Relaxed structures from a DFT study of Zn at the coincidence interface of Ru(0001) with Ti-terminated TiN(111)

They can include metastable forms and reference structures, such as a clean host or a free molecule. Learned potentials proposed many of the starting structures, and made any amorphous part.

A periodic cell (N39Ru95Ti52Zn), relaxed in r2SCAN with the first 42 atoms held:
187
Lattice="10.8172 0 0 -5.4086 9.368 0 5.4086 -3.1227 22.3658" pbc="T T T"
N 11.245 -1.65 18.346
N 12.058 1.209 18.323
N 4.123 1.935 18.346
N 9.988 3.342 18.346
N 8.332 -2.351 18.398
N 14.12 -0.964 18.357
N 6.186 -0.238 18.398
N 9.146 0.509 18.357
N 7.038 2.648 18.37
N 2.091 4.081 18.357
N 4.997 4.837 18.37
N 7.913 5.509 18.37
N 0.021 6.216 18.398
Ti 4.906 -1.505 19.528
Ti 7.875 -0.608 19.528
Ti 10.822 0.037 19.503
Ti 2.873 0.724 19.503
Ti 5.772 1.468 19.542
Ti 11.661 2.865 19.503
Ti 6.649 4.332 19.535
Ti 9.567 5.004 19.542
Ti 1.758 5.74 19.528
Ti 4.608 6.523 19.542
Ti 12.869 -2.195 19.551
Ti 8.705 2.208 19.551
Ti 3.782 3.613 19.551
Ru 5.323 3.512 21.736
Ru 8.022 3.593 21.736
Ru 6.603 5.89 21.736
Ru 10.685 -1.152 21.754
Ru 13.416 -1.059 21.762
Ru 3.972 1.2 21.754
Ru 6.758 1.179 21.762
Ru 9.415 1.167 21.762
Ru 12.058 1.209 21.77
Ru 2.526 3.518 21.762
Ru 10.7 3.578 21.754
Ru 3.865 5.813 21.762
Ru 9.325 6.002 21.762
Ru 8.022 -1.197 21.864
Ru 5.342 -1.083 21.864
Ru 1.175 5.907 21.864
Ru 5.279 0.401 1.532
Ru 7.975 0.43 1.529
Ru 6.64 2.76 1.523
Ru 9.357 2.775 1.547
Ru -0.082 5.101 1.531
Ru 2.613 5.125 1.531
Ru 5.298 5.119 1.522
Ru 8.01 5.099 1.523
Ru -1.458 7.421 1.529
Ru 1.239 7.449 1.503
Ru 6.638 7.448 1.547
Ru 3.936 7.476 1.529
Ru 2.59 0.395 1.582
Ru 10.684 0.44 1.596
Ru 1.267 2.775 1.583
Ru 3.952 2.757 1.551
Ru 6.641 -0.369 3.645
Ru 9.331 -0.361 3.648
Ru 5.303 1.969 3.648
Ru -1.46 4.332 3.644
Ru 3.952 4.324 3.648
Ru 6.648 4.319 3.646
Ru -2.816 6.653 3.643
Ru -0.104 6.66 3.644
Ru 2.588 6.668 3.643
Ru 1.232 -0.373 3.669
Ru 3.954 -0.384 3.652
Ru -0.114 1.994 3.67
Ru 2.607 1.976 3.673
Ru 7.993 1.982 3.653
Ru 1.255 4.338 3.654
Ru 5.286 6.661 3.653
Ru 2.602 0.406 5.782
Ru 5.303 0.41 5.821
Ru 7.99 0.426 5.807
Ru 10.693 0.419 5.794
Ru 3.96 2.747 5.819
Ru 1.254 2.764 5.786
Ru 6.659 2.758 5.825
Ru 9.341 2.776 5.8
Ru -0.112 5.102 5.824
Ru 2.601 5.097 5.82
Ru 5.299 5.093 5.822
Ru 7.995 5.099 5.82
Ru -1.469 7.429 5.82
Ru 1.239 7.439 5.821
Ru 3.937 7.431 5.802
Ru 6.638 7.418 5.797
Ru 12.04 -0.388 7.836
Ru 3.942 -0.383 7.913
Ru 6.662 -0.367 7.941
Ru 9.343 -0.377 7.868
Ru 2.606 1.942 7.899
Ru 5.322 1.963 7.935
Ru 10.706 2.005 7.861
Ru 1.251 4.302 7.916
Ru 3.953 4.282 7.929
Ru 9.345 4.332 7.933
Ru 2.591 6.642 7.936
Ru 5.273 6.643 7.945
Ru -0.12 6.658 7.941
Ru 7.969 6.661 7.93
Ru 8.033 1.984 7.95
Ru 6.651 4.311 7.958
Zn 10.67 0.483 9.897
Ru 2.554 0.333 9.979
Ru 1.316 2.748 10.004
Ru 5.296 0.332 10.063
Ru 8.005 0.417 10.096
Ru 3.971 2.637 10.075
Ru 6.707 2.754 10.1
Ru 9.422 2.848 10.095
Ru 5.273 5.045 10.089
Ru -0.039 5.117 10.071
Ru 2.596 5.059 10.06
Ru 7.968 5.139 10.09
Ru -1.484 7.432 10.068
Ru 1.235 7.433 10.06
Ru 3.873 7.45 10.075
Ru 6.539 7.46 10.073
Ti 5.014 -1.416 12.331
Ti 7.892 -0.734 12.329
Ti 10.833 -0.072 12.34
Ti 2.975 0.817 12.298
Ti 5.838 1.493 12.283
Ti 8.675 2.159 12.298
Ti 0.728 2.951 12.32
Ti 3.731 3.665 12.292
Ti 6.646 4.34 12.301
Ti 9.515 5.063 12.283
Ti 1.643 5.81 12.326
Ti 4.598 6.465 12.275
Ti 7.528 7.212 12.283
N 12.509 -0.455 13.438
N 10.374 1.663 13.43
N 2.46 2.459 13.445
N 9.573 -1.2 13.468
N 4.581 0.267 13.477
N 7.458 0.953 13.496
N 5.385 3.16 13.464
N 8.299 3.839 13.469
N 0.388 4.601 13.486
N 3.313 5.33 13.485
N 6.264 6.024 13.462
N -1.643 6.739 13.487
N 1.24 7.462 13.511
Ti 12.055 1.221 14.644
Ti 11.237 -1.667 14.672
Ti 3.316 -0.942 14.661
Ti 6.221 -0.23 14.684
Ti 9.143 0.496 14.669
Ti 4.149 1.947 14.672
Ti 7.043 2.648 14.681
Ti 9.969 3.366 14.672
Ti 2.071 4.109 14.671
Ti 4.982 4.837 14.678
Ti 7.914 5.534 14.676
Ti -0.001 6.254 14.683
Ti 2.916 6.997 14.679
N 12.901 -2.153 15.912
N 4.983 -1.431 15.935
N 7.893 -0.706 15.935
N 10.813 0.012 15.898
N 2.903 0.738 15.9
N 5.805 1.457 15.924
N 8.719 2.167 15.912
N 11.638 2.895 15.901
N 3.735 3.628 15.912
N 6.649 4.337 15.917
N 9.563 5.047 15.924
N 1.661 5.784 15.935
N 4.578 6.505 15.924
Ti 6.651 -1.912 17.2
Ti 9.564 -1.186 17.168
Ti 12.485 -0.468 17.154
Ti 4.563 0.249 17.167
Ti 7.47 0.971 17.162
Ti 10.391 1.682 17.155
Ti 2.482 2.421 17.153
Ti 5.384 3.142 17.159
Ti 8.314 3.835 17.156
Ti 0.41 4.569 17.169
Ti 3.329 5.305 17.163
Ti 6.249 6.025 17.156
Ti 9.151 6.726 17.164

A periodic cell (N39Ru95Ti52Zn), relaxed in r2SCAN with the first 42 atoms held:
187
Lattice="10.8172 0 0 -5.4086 9.368 0 5.4086 -3.1227 22.3658" pbc="T T T"
N 11.245 -1.65 18.346
N 12.058 1.209 18.323
N 4.123 1.935 18.346
N 9.988 3.342 18.346
N 8.332 -2.351 18.398
N 14.12 -0.964 18.357
N 6.186 -0.238 18.398
N 9.146 0.509 18.357
N 7.038 2.648 18.37
N 2.091 4.081 18.357
N 4.997 4.837 18.37
N 7.913 5.509 18.37
N 0.021 6.216 18.398
Ti 4.906 -1.505 19.528
Ti 7.875 -0.608 19.528
Ti 10.822 0.037 19.503
Ti 2.873 0.724 19.503
Ti 5.772 1.468 19.542
Ti 11.661 2.865 19.503
Ti 6.649 4.332 19.535
Ti 9.567 5.004 19.542
Ti 1.758 5.74 19.528
Ti 4.608 6.523 19.542
Ti 12.869 -2.195 19.551
Ti 8.705 2.208 19.551
Ti 3.782 3.613 19.551
Ru 5.323 3.512 21.736
Ru 8.022 3.593 21.736
Ru 6.603 5.89 21.736
Ru 10.685 -1.152 21.754
Ru 13.416 -1.059 21.762
Ru 3.972 1.2 21.754
Ru 6.758 1.179 21.762
Ru 9.415 1.167 21.762
Ru 12.058 1.209 21.77
Ru 2.526 3.518 21.762
Ru 10.7 3.578 21.754
Ru 3.865 5.813 21.762
Ru 9.325 6.002 21.762
Ru 8.022 -1.197 21.864
Ru 5.342 -1.083 21.864
Ru 1.175 5.907 21.864
Ru 5.279 0.406 1.531
Ru 7.977 0.437 1.53
Ru 3.953 2.763 1.549
Ru 6.64 2.765 1.518
Ru -0.08 5.108 1.531
Ru 2.614 5.131 1.533
Ru 5.3 5.125 1.522
Ru 8.012 5.106 1.519
Ru -1.456 7.428 1.53
Ru 1.242 7.455 1.505
Ru 3.937 7.483 1.534
Ru 2.591 0.401 1.584
Ru 10.685 0.447 1.582
Ru 1.269 2.783 1.584
Ru 9.36 2.782 1.56
Ru 6.639 7.453 1.551
Ru 6.648 -0.359 3.644
Ru 5.304 1.981 3.643
Ru 7.997 1.994 3.641
Ru -1.456 4.345 3.644
Ru 3.954 4.337 3.646
Ru 6.651 4.332 3.648
Ru -2.815 6.669 3.644
Ru -0.1 6.675 3.644
Ru 2.595 6.682 3.649
Ru 5.289 6.674 3.65
Ru 1.234 -0.362 3.672
Ru 3.955 -0.373 3.653
Ru 9.335 -0.348 3.657
Ru -0.111 2.003 3.669
Ru 2.61 1.987 3.669
Ru 1.259 4.351 3.662
Ru 2.599 0.419 5.794
Ru 5.308 0.425 5.819
Ru 7.999 0.437 5.812
Ru 10.697 0.436 5.788
Ru 1.259 2.786 5.785
Ru 3.972 2.769 5.81
Ru 6.656 2.78 5.812
Ru 9.353 2.791 5.81
Ru -0.102 5.125 5.81
Ru 2.603 5.112 5.827
Ru 5.308 5.105 5.823
Ru 7.995 5.119 5.81
Ru -1.465 7.445 5.818
Ru 6.642 7.439 5.813
Ru 1.246 7.457 5.821
Ru 3.944 7.46 5.825
Ru 3.945 -0.364 7.913
Ru 12.035 -0.356 7.874
Ru 6.665 -0.346 7.938
Ru 9.348 -0.329 7.928
Ru 2.62 1.976 7.873
Ru 5.329 1.983 7.924
Ru 8.023 2.01 7.895
Ru 10.728 2.03 7.858
Ru 1.246 4.332 7.941
Ru 3.962 4.309 7.93
Ru 9.355 4.365 7.904
Ru -0.113 6.679 7.939
Ru 2.602 6.669 7.941
Ru 5.286 6.66 7.931
Ru 7.978 6.677 7.933
Ru 6.662 4.332 7.972
Ru 2.549 0.389 9.961
Ru 10.7 0.513 9.974
Ru 1.381 2.76 10.008
Zn 9.459 2.906 10.027
Ru 5.297 0.364 10.063
Ru 8.016 0.463 10.099
Ru 3.994 2.654 10.059
Ru 6.681 2.764 10.092
Ru 2.606 5.105 10.073
Ru 5.284 5.077 10.092
Ru -0.018 5.201 10.11
Ru 7.96 5.181 10.123
Ru -1.48 7.459 10.071
Ru 1.257 7.452 10.057
Ru 3.894 7.515 10.067
Ru 6.544 7.495 10.067
Ti 5.015 -1.432 12.326
Ti 7.88 -0.752 12.326
Ti 10.817 -0.096 12.295
Ti 2.976 0.798 12.302
Ti 5.825 1.484 12.284
Ti 8.656 2.102 12.338
Ti 0.729 2.913 12.31
Ti 3.728 3.656 12.287
Ti 6.655 4.328 12.295
Ti 9.519 5.065 12.291
Ti 1.632 5.793 12.335
Ti 4.592 6.452 12.283
Ti 7.52 7.198 12.294
N 12.513 -0.469 13.432
N 10.367 1.641 13.433
N 2.456 2.446 13.439
N 9.557 -1.219 13.478
N 4.581 0.257 13.476
N 7.464 0.947 13.492
N 5.38 3.152 13.463
N 8.298 3.824 13.464
N 0.389 4.58 13.485
N 3.308 5.314 13.486
N 6.257 6.013 13.463
N -1.645 6.73 13.49
N 1.238 7.451 13.513
Ti 12.044 1.205 14.626
Ti 11.237 -1.678 14.673
Ti 3.328 -0.95 14.666
Ti 6.225 -0.23 14.68
Ti 9.144 0.48 14.67
Ti 4.144 1.94 14.673
Ti 7.045 2.646 14.681
Ti 9.965 3.358 14.67
Ti 2.067 4.093 14.667
Ti 4.98 4.829 14.675
Ti 7.91 5.515 14.672
Ti 0.001 6.246 14.685
Ti 2.905 6.979 14.684
N 12.9 -2.159 15.909
N 4.984 -1.437 15.935
N 7.891 -0.714 15.937
N 10.813 0.003 15.9
N 2.9 0.732 15.896
N 5.802 1.452 15.924
N 8.718 2.161 15.912
N 11.635 2.885 15.897
N 3.733 3.622 15.911
N 6.647 4.332 15.918
N 9.562 5.039 15.922
N 1.659 5.774 15.938
N 4.577 6.5 15.923
Ti 6.648 -1.914 17.199
Ti 9.563 -1.19 17.168
Ti 12.484 -0.47 17.152
Ti 4.564 0.245 17.169
Ti 7.468 0.969 17.165
Ti 10.391 1.678 17.153
Ti 2.48 2.417 17.151
Ti 5.384 3.138 17.157
Ti 8.315 3.832 17.16
Ti 0.411 4.568 17.17
Ti 3.328 5.301 17.163
Ti 6.248 6.023 17.157
Ti 9.146 6.721 17.162

A periodic cell (N39Ru95Ti52Zn), relaxed in r2SCAN with the first 42 atoms held:
187
Lattice="10.8172 0 0 -5.4086 9.368 0 5.4086 -3.1227 22.3658" pbc="T T T"
N 11.245 -1.65 18.346
N 12.058 1.209 18.323
N 4.123 1.935 18.346
N 9.988 3.342 18.346
N 8.332 -2.351 18.398
N 14.12 -0.964 18.357
N 6.186 -0.238 18.398
N 9.146 0.509 18.357
N 7.038 2.648 18.37
N 2.091 4.081 18.357
N 4.997 4.837 18.37
N 7.913 5.509 18.37
N 0.021 6.216 18.398
Ti 4.906 -1.505 19.528
Ti 7.875 -0.608 19.528
Ti 10.822 0.037 19.503
Ti 2.873 0.724 19.503
Ti 5.772 1.468 19.542
Ti 11.661 2.865 19.503
Ti 6.649 4.332 19.535
Ti 9.567 5.004 19.542
Ti 1.758 5.74 19.528
Ti 4.608 6.523 19.542
Ti 12.869 -2.195 19.551
Ti 8.705 2.208 19.551
Ti 3.782 3.613 19.551
Ru 5.323 3.512 21.736
Ru 8.022 3.593 21.736
Ru 6.603 5.89 21.736
Ru 10.685 -1.152 21.754
Ru 13.416 -1.059 21.762
Ru 3.972 1.2 21.754
Ru 6.758 1.179 21.762
Ru 9.415 1.167 21.762
Ru 12.058 1.209 21.77
Ru 2.526 3.518 21.762
Ru 10.7 3.578 21.754
Ru 3.865 5.813 21.762
Ru 9.325 6.002 21.762
Ru 8.022 -1.197 21.864
Ru 5.342 -1.083 21.864
Ru 1.175 5.907 21.864
Ru 5.274 0.409 1.531
Ru 7.97 0.439 1.53
Ru 3.946 2.767 1.548
Ru 6.635 2.769 1.522
Ru 9.353 2.785 1.549
Ru -0.088 5.111 1.534
Ru 2.606 5.135 1.534
Ru 5.292 5.128 1.52
Ru 8.006 5.109 1.522
Ru -1.464 7.432 1.541
Ru 1.234 7.456 1.507
Ru 3.931 7.485 1.543
Ru 2.581 0.402 1.589
Ru 10.68 0.446 1.589
Ru 1.261 2.785 1.592
Ru 6.631 7.458 1.555
Ru 3.948 -0.368 3.648
Ru 6.634 -0.352 3.647
Ru 5.295 1.985 3.646
Ru 7.984 1.999 3.647
Ru -1.469 4.347 3.646
Ru 3.942 4.341 3.645
Ru 6.639 4.335 3.648
Ru -2.822 6.668 3.644
Ru 5.272 6.675 3.646
Ru 1.219 -0.355 3.692
Ru 9.316 -0.345 3.653
Ru -0.127 2.013 3.667
Ru 2.598 1.996 3.668
Ru 1.244 4.351 3.659
Ru -0.116 6.68 3.653
Ru 2.583 6.689 3.651
Ru 2.585 0.431 5.76
Ru 5.286 0.432 5.823
Ru 7.981 0.441 5.826
Ru 10.671 0.442 5.757
Ru 1.233 2.784 5.797
Ru 3.953 2.777 5.81
Ru 6.641 2.784 5.821
Ru 9.332 2.8 5.812
Ru -0.131 5.129 5.817
Ru 2.591 5.122 5.815
Ru 5.284 5.115 5.82
Ru 7.981 5.124 5.821
Ru 6.62 7.444 5.769
Ru -1.49 7.461 5.83
Ru 1.225 7.464 5.822
Ru 3.929 7.463 5.833
Ru 3.926 -0.354 7.933
Zn 11.986 -0.366 7.861
Ru 6.629 -0.34 7.942
Ru 9.316 -0.342 7.947
Ru 2.592 1.997 7.882
Ru 5.303 1.994 7.936
Ru 7.999 2.019 7.936
Ru 10.685 2.038 7.896
Ru 1.231 4.348 7.906
Ru 3.935 4.314 7.928
Ru 9.325 4.37 7.928
Ru -0.144 6.692 7.941
Ru 2.567 6.672 7.943
Ru 7.961 6.686 7.94
Ru 6.629 4.338 7.965
Ru 5.251 6.643 7.957
Ru 2.438 0.367 9.971
Ru 10.642 0.532 10.018
Ru 1.275 2.787 9.957
Ru 5.265 0.372 10.069
Ru 7.956 0.444 10.074
Ru 3.939 2.678 10.062
Ru 6.673 2.785 10.105
Ru 9.402 2.88 10.068
Ru 2.57 5.094 10.08
Ru 5.245 5.06 10.098
Ru -0.07 5.159 10.074
Ru 7.953 5.161 10.094
Ru -1.51 7.474 10.084
Ru 1.211 7.469 10.07
Ru 3.842 7.496 10.072
Ru 6.508 7.519 10.114
Ti 5.021 -1.438 12.331
Ti 7.899 -0.753 12.336
Ti 10.85 -0.103 12.307
Ti 3.008 0.792 12.265
Ti 5.852 1.482 12.282
Ti 8.709 2.124 12.283
Ti 0.744 2.914 12.306
Ti 3.744 3.654 12.294
Ti 6.661 4.321 12.301
Ti 9.522 5.047 12.285
Ti 1.644 5.795 12.329
Ti 4.603 6.452 12.281
Ti 7.52 7.187 12.28
N 12.535 -0.471 13.438
N 10.389 1.642 13.44
N 2.474 2.436 13.43
N 9.572 -1.218 13.477
N 4.595 0.252 13.476
N 7.473 0.939 13.488
N 5.394 3.147 13.464
N 8.309 3.817 13.462
N 0.395 4.576 13.476
N 3.317 5.316 13.488
N 6.265 6.008 13.463
N -1.638 6.722 13.488
N 1.249 7.451 13.513
Ti 12.072 1.204 14.631
Ti 11.242 -1.681 14.674
Ti 3.333 -0.956 14.661
Ti 6.231 -0.24 14.683
Ti 9.152 0.48 14.666
Ti 4.156 1.936 14.668
Ti 7.057 2.634 14.675
Ti 9.975 3.359 14.671
Ti 2.075 4.093 14.664
Ti 4.989 4.825 14.679
Ti 7.918 5.521 14.677
Ti 0.009 6.241 14.682
Ti 2.914 6.98 14.684
N 12.905 -2.161 15.91
N 4.989 -1.44 15.935
N 7.898 -0.714 15.936
N 10.82 0.004 15.898
N 2.909 0.729 15.896
N 5.81 1.45 15.922
N 8.725 2.159 15.91
N 11.644 2.884 15.895
N 3.738 3.618 15.91
N 6.653 4.328 15.916
N 9.568 5.037 15.922
N 1.664 5.772 15.936
N 4.583 6.497 15.924
Ti 12.487 -0.471 17.149
Ti 6.651 -1.915 17.2
Ti 9.565 -1.19 17.167
Ti 4.565 0.246 17.167
Ti 7.472 0.97 17.162
Ti 10.393 1.677 17.15
Ti 2.484 2.417 17.152
Ti 5.388 3.137 17.157
Ti 8.316 3.831 17.156
Ti 0.413 4.566 17.168
Ti 3.33 5.3 17.161
Ti 6.252 6.021 17.158
Ti 9.153 6.72 17.161

A slab (N39Ru95Ti52Zn, net moment 8.2 μB), relaxed in r2SCAN with the first 42 atoms held:
187
Lattice="10.8172 0 0 -5.4086 9.368 0 0 0 33.02" pbc="T T F"
N 9.146 0.509 12.517
N 1.241 1.209 12.483
N 4.123 1.935 12.506
N 7.038 2.648 12.53
N -0.829 3.342 12.506
N 2.091 4.081 12.517
N 4.997 4.837 12.53
N -2.904 5.509 12.53
N 5.836 7.718 12.506
N -2.106 8.404 12.517
N 0.021 6.216 12.559
N 2.923 7.017 12.559
N 0.777 9.129 12.559
Ti 0.005 0.037 13.664
Ti 2.873 0.724 13.664
Ti 5.772 1.468 13.702
Ti 8.705 2.208 13.712
Ti 0.844 2.865 13.664
Ti 3.782 3.613 13.712
Ti 6.649 4.331 13.696
Ti -1.25 5.003 13.702
Ti 1.758 5.74 13.688
Ti 4.608 6.523 13.702
Ti -3.357 7.173 13.712
Ti -0.503 7.863 13.688
Ti 2.466 8.76 13.688
Ru 1.241 1.209 15.93
Ru 3.972 1.2 15.915
Ru 6.758 1.179 15.923
Ru 9.415 1.167 15.922
Ru 2.525 3.518 15.922
Ru 5.323 3.512 15.897
Ru -0.117 3.578 15.915
Ru 8.022 3.593 15.897
Ru 3.865 5.813 15.923
Ru 6.602 5.89 15.897
Ru -1.492 6.002 15.923
Ru 5.276 8.216 15.915
Ru -2.811 8.309 15.922
Ru 1.175 5.907 16.024
Ru 2.613 8.171 16.024
Ru -0.067 8.285 16.024
Ti 10.809 0.005 6.502
Ti 2.908 0.729 6.502
Ti 5.819 1.448 6.502
Ti 8.728 2.169 6.501
Ti 0.822 2.892 6.502
Ti 3.737 3.613 6.501
Ti 6.649 4.332 6.499
Ti -1.256 5.054 6.502
Ti 1.656 5.774 6.506
Ti 4.568 6.492 6.502
Ti -3.335 7.213 6.501
Ti -0.422 7.934 6.506
Ti 2.488 8.654 6.506
N 4.569 0.247 7.621
N 7.478 0.968 7.622
N -0.425 1.689 7.616
N 2.49 2.412 7.616
N 5.4 3.132 7.617
N 8.313 3.849 7.618
N 0.41 4.572 7.621
N 3.322 5.296 7.621
N 6.236 6.013 7.618
N -1.669 6.731 7.621
N 1.241 7.454 7.625
N 4.152 8.175 7.621
N -3.75 8.894 7.616
Ti 9.142 0.491 8.827
Ti 1.241 1.209 8.82
Ti 4.154 1.928 8.829
Ti 7.062 2.649 8.828
Ti -0.838 3.372 8.829
Ti 2.078 4.093 8.828
Ti 4.987 4.816 8.828
Ti -2.917 5.53 8.828
Ti -0.003 6.252 8.836
Ti 2.905 6.977 8.836
Ti 5.816 7.695 8.829
Ti -2.088 8.41 8.827
Ti 0.822 9.133 8.836
N 10.809 0.006 10.068
N 2.907 0.728 10.068
N 5.812 1.45 10.081
N 8.722 2.166 10.074
N 0.824 2.892 10.068
N 3.738 3.619 10.074
N 6.649 4.332 10.078
N -1.253 5.047 10.08
N 1.66 5.777 10.089
N 4.573 6.498 10.08
N -3.329 7.209 10.074
N -0.421 7.93 10.089
N 2.484 8.656 10.089
Ti 4.563 0.242 11.334
Ti 7.467 0.97 11.332
Ti -0.428 1.68 11.322
Ti 2.484 2.418 11.322
Ti 5.387 3.138 11.325
Ti 8.314 3.835 11.324
Ti 0.417 4.569 11.334
Ti 3.329 5.304 11.332
Ti 6.246 6.022 11.325
Ti -1.666 6.72 11.332
Ti 4.151 8.183 11.334
Ti -3.742 8.895 11.322
Ti 1.241 7.455 11.361
Ru -0.112 2.003 18.046
Ru 2.601 1.982 18.044
Ru 6.648 4.331 18.03
Ru -4.18 9.01 18.047
Ru 5.325 1.982 18.055
Ru 8.02 2.007 18.055
Ru 1.228 4.332 18.071
Ru 3.949 4.304 18.056
Ru -1.473 4.36 18.054
Ru 2.587 6.646 18.109
Ru -2.844 6.681 18.054
Ru -0.133 6.689 18.124
Ru 5.276 6.653 18.056
Ru -1.461 9.023 18.071
Ru 1.264 9.024 18.109
Ru 3.948 9.006 18.075
Ru 1.239 1.208 20.158
Ru 3.946 1.214 20.167
Ru 6.661 1.221 20.173
Ru 9.358 1.213 20.169
Ru 2.591 3.54 20.166
Ru 5.301 3.546 20.166
Ru -0.122 3.551 20.18
Ru 8 3.556 20.164
Ru -1.483 5.895 20.176
Ru 1.232 5.885 20.196
Ru 3.951 5.876 20.174
Ru 6.641 5.889 20.164
Ru -2.824 8.237 20.178
Ru -0.114 8.244 20.196
Ru 2.6 8.23 20.205
Ru 5.3 8.227 20.17
Ru -0.112 1.993 22.333
Ru 2.588 1.988 22.324
Ru 5.294 1.987 22.334
Ru 8.002 1.992 22.329
Ru -1.469 4.332 22.329
Ru 1.238 4.328 22.328
Ru 3.939 4.329 22.335
Ru 6.647 4.332 22.322
Ru -2.824 6.675 22.329
Ru -0.116 6.673 22.34
Ru 2.591 6.671 22.33
Ru 5.293 6.673 22.328
Ru -4.17 9.016 22.333
Ru -1.47 9.018 22.328
Ru 1.238 9.019 22.33
Ru 3.942 9.015 22.335
Ru -1.454 5.899 24.44
Ru 1.222 5.901 24.445
Ru -0.115 8.217 24.445
Ru 1.236 1.208 24.469
Ru 3.936 1.215 24.47
Ru 6.649 1.215 24.468
Ru 9.353 1.207 24.467
Ru 2.591 3.544 24.47
Ru 7.993 3.546 24.468
Ru -0.116 3.553 24.476
Ru 5.294 3.551 24.459
Ru 3.949 5.892 24.467
Ru 6.64 5.891 24.468
Ru -2.817 8.234 24.476
Ru 2.587 8.233 24.478
Ru 5.295 8.237 24.468
Ru -0.117 1.992 26.518
Ru 2.589 1.989 26.508
Ru 5.295 1.991 26.511
Ru 8.002 1.988 26.508
Ru -1.496 4.306 26.514
Ru 1.26 4.308 26.511
Ru 3.942 4.332 26.51
Ru 6.646 4.332 26.511
Ru -2.854 6.663 26.513
Ru 2.623 6.66 26.51
Ru 5.296 6.675 26.508
Ru -4.169 9.012 26.517
Ru 3.939 9.013 26.518
Ru -1.473 9.05 26.512
Ru 1.245 9.051 26.511
Zn -0.117 6.673 26.744
